Relaxed structures: P-3m1 PtSe2(0001) on Pnma MoO3(100)

6 cells of PtSe2(0001) on 5 of MoO3(100), with [11-20] along [010]; the film is strained by +0.6% and −1.2% in the plane and +0.5% along its normal. The learned potential PET-MAD placed the film on the substrate, for up to three pairs of terminations. DFT then relaxed up to 6 Å on each side of the interface, with the rest of the substrate held and the rest of the film rigid, and the same atoms of each slab alone.

The interface (30 Mo, 90 O, 18 Pt and 36 Se atoms), relaxed in r2SCAN+rVV10:
174
Lattice="3.6869 0 0 0 19.5073 0 0 0 50.4" pbc="T T F"
O 0.919 0.112 7.326
O 0.919 4.014 7.326
O 0.919 7.915 7.326
O 0.919 11.816 7.326
O 0.919 15.718 7.326
Mo 0.919 0.282 8.982
Mo 0.919 4.184 8.982
Mo 0.919 8.085 8.982
Mo 0.919 11.987 8.982
Mo 0.919 15.888 8.982
O 0.918 2.015 9.199
O 0.918 5.917 9.199
O 0.918 9.818 9.199
O 0.918 13.72 9.199
O 0.918 17.621 9.199
O 2.762 3.886 9.524
O 2.762 7.788 9.524
O 2.762 11.689 9.524
O 2.762 15.59 9.524
O 2.762 19.492 9.524
O 0.917 0.001 11.36
O 0.917 3.903 11.36
O 0.917 7.804 11.36
O 0.917 11.706 11.36
O 0.917 15.607 11.36
O 2.76 1.88 11.66
O 2.76 5.781 11.66
O 2.76 9.682 11.66
O 2.76 13.584 11.66
O 2.76 17.485 11.66
Mo 2.764 3.609 11.888
Mo 2.764 7.511 11.888
Mo 2.764 11.412 11.888
Mo 2.764 15.313 11.888
Mo 2.764 19.215 11.888
O 2.765 3.767 13.553
O 2.765 7.669 13.553
O 2.765 11.57 13.553
O 2.765 15.472 13.553
O 2.765 19.373 13.553
O 0.922 1.817 14.148
O 0.922 5.718 14.148
O 0.922 9.62 14.148
O 0.922 13.521 14.148
O 0.922 17.422 14.148
Mo 0.922 1.651 15.814
Mo 0.922 5.553 15.814
Mo 0.922 9.454 15.814
Mo 0.922 13.355 15.814
Mo 0.922 17.257 15.814
O 0.922 3.819 16.036
O 0.922 7.721 16.036
O 0.922 11.622 16.036
O 0.922 15.524 16.036
O 0.922 19.425 16.036
O 2.765 1.95 16.344
O 2.765 5.852 16.344
O 2.765 9.753 16.344
O 2.765 13.655 16.344
O 2.765 17.556 16.344
O 0.922 1.951 18.165
O 0.922 5.853 18.165
O 0.922 9.754 18.165
O 0.922 13.655 18.165
O 0.922 17.557 18.165
O 2.765 0.082 18.473
O 2.765 3.984 18.473
O 2.765 7.885 18.473
O 2.765 11.787 18.473
O 2.765 15.688 18.473
Mo 2.765 2.25 18.695
Mo 2.765 6.152 18.695
Mo 2.765 10.053 18.695
Mo 2.765 13.955 18.695
Mo 2.765 17.856 18.695
O 2.765 2.085 20.361
O 2.765 5.986 20.361
O 2.765 9.888 20.361
O 2.765 13.789 20.361
O 2.765 17.691 20.361
O 0.922 0.134 20.956
O 0.922 4.035 20.956
O 0.922 7.937 20.956
O 0.922 11.838 20.956
O 0.922 15.74 20.956
Mo 0.931 0.3 22.617
Mo 0.913 4.202 22.618
Mo 0.931 8.105 22.617
Mo 0.918 12.006 22.617
Mo 0.921 15.905 22.617
O 0.924 2.031 22.844
O 0.92 5.931 22.843
O 0.924 9.834 22.841
O 0.919 13.736 22.841
O 0.924 17.636 22.84
O 2.775 0.01 23.148
O 2.761 11.715 23.148
O 2.764 15.611 23.147
O 2.756 3.912 23.155
O 2.774 7.812 23.152
O 0.905 3.881 24.974
O 0.94 7.789 24.96
O 0.908 11.698 24.974
O 0.915 15.586 24.972
O 0.938 19.483 24.969
O 2.767 1.867 25.308
O 2.767 5.782 25.323
O 2.762 9.691 25.283
O 2.761 13.582 25.308
O 2.768 17.472 25.273
Mo 2.737 3.615 25.509
Mo 2.794 7.533 25.496
Mo 2.744 11.435 25.507
Mo 2.756 15.33 25.506
Mo 2.792 19.216 25.499
O 2.682 3.772 27.176
O 2.843 7.74 27.158
O 2.721 11.589 27.177
O 2.744 15.499 27.174
O 2.839 19.338 27.17
Se 1.975 13.693 29.781
Se 0.144 17.009 29.821
Se 0.15 10.383 29.879
Se 1.97 0.762 29.972
Se 1.967 7.138 30.028
Se 0.15 3.951 30.067
Pt 0.137 12.6 31.11
Pt 1.984 15.861 31.101
Pt 1.985 9.345 31.245
Pt 0.134 19.112 31.229
Pt 1.984 2.85 31.367
Pt 0.134 6.096 31.376
Se 1.98 11.545 32.441
Se 0.141 14.757 32.384
Se 1.977 17.968 32.472
Se 0.141 1.712 32.617
Se 0.142 8.297 32.585
Se 1.977 5.005 32.675
Se 1.983 0.576 35.26
Se 0.14 3.827 35.26
Se 1.983 7.078 35.26
Se 0.14 10.33 35.26
Se 1.983 13.581 35.26
Se 0.14 16.832 35.26
Pt 1.982 2.735 36.57
Pt 0.139 5.986 36.57
Pt 1.982 9.237 36.57
Pt 0.139 12.488 36.57
Pt 1.982 15.74 36.57
Pt 0.139 18.991 36.57
Se 0.14 1.641 37.88
Se 1.983 4.892 37.88
Se 0.14 8.143 37.88
Se 1.983 11.394 37.88
Se 0.14 14.646 37.88
Se 1.983 17.897 37.88
Se 1.984 0.512 40.587
Se 0.141 3.763 40.587
Se 1.984 7.014 40.587
Se 0.141 10.265 40.587
Se 1.984 13.517 40.587
Se 0.141 16.768 40.587
Pt 1.984 2.668 41.88
Pt 0.141 5.919 41.88
Pt 1.984 9.17 41.88
Pt 0.141 12.422 41.88
Pt 1.984 15.673 41.88
Pt 0.141 18.924 41.88
Se 0.142 1.572 43.191
Se 1.985 4.823 43.191
Se 0.142 8.075 43.191
Se 1.985 11.326 43.191
Se 0.142 14.577 43.191
Se 1.985 17.828 43.191

The strained slab of P-3m1 PtSe2(0001) alone (18 Pt and 36 Se atoms), relaxed in r2SCAN+rVV10:
54
Lattice="3.6869 0 0 0 19.5073 0 0 0 26.88" pbc="T T F"
Se 1.986 0.658 6.818
Se 0.143 3.909 6.818
Se 1.986 7.16 6.818
Se 0.142 10.412 6.818
Se 1.986 13.662 6.819
Se 0.143 16.914 6.818
Pt 1.986 2.813 8.133
Pt 0.143 6.065 8.132
Pt 1.985 9.316 8.132
Pt 0.143 12.567 8.133
Pt 1.987 15.818 8.133
Pt 0.144 19.07 8.133
Se 0.141 1.718 9.424
Se 1.986 4.969 9.424
Se 0.141 8.22 9.425
Se 1.985 11.471 9.425
Se 0.141 14.722 9.425
Se 1.986 17.973 9.424
Se 1.982 0.599 12.131
Se 0.138 3.85 12.131
Se 1.982 7.102 12.131
Se 0.138 10.353 12.131
Se 1.982 13.604 12.131
Se 0.138 16.855 12.131
Pt 1.981 2.758 13.442
Pt 0.138 6.009 13.442
Pt 1.981 9.26 13.442
Pt 0.138 12.511 13.442
Pt 1.981 15.763 13.442
Pt 0.138 19.014 13.442
Se 0.139 1.664 14.751
Se 1.982 4.915 14.751
Se 0.139 8.166 14.751
Se 1.982 11.418 14.751
Se 0.139 14.669 14.751
Se 1.982 17.92 14.751
Se 1.983 0.535 17.458
Se 0.14 3.786 17.458
Se 1.983 7.037 17.458
Se 0.14 10.289 17.458
Se 1.983 13.54 17.458
Se 0.14 16.791 17.458
Pt 1.983 2.691 18.752
Pt 0.14 5.942 18.752
Pt 1.983 9.194 18.752
Pt 0.14 12.445 18.752
Pt 1.983 15.696 18.752
Pt 0.14 18.947 18.752
Se 0.141 1.595 20.062
Se 1.984 4.847 20.062
Se 0.141 8.098 20.062
Se 1.984 11.349 20.062
Se 0.141 14.6 20.062
Se 1.984 17.851 20.062
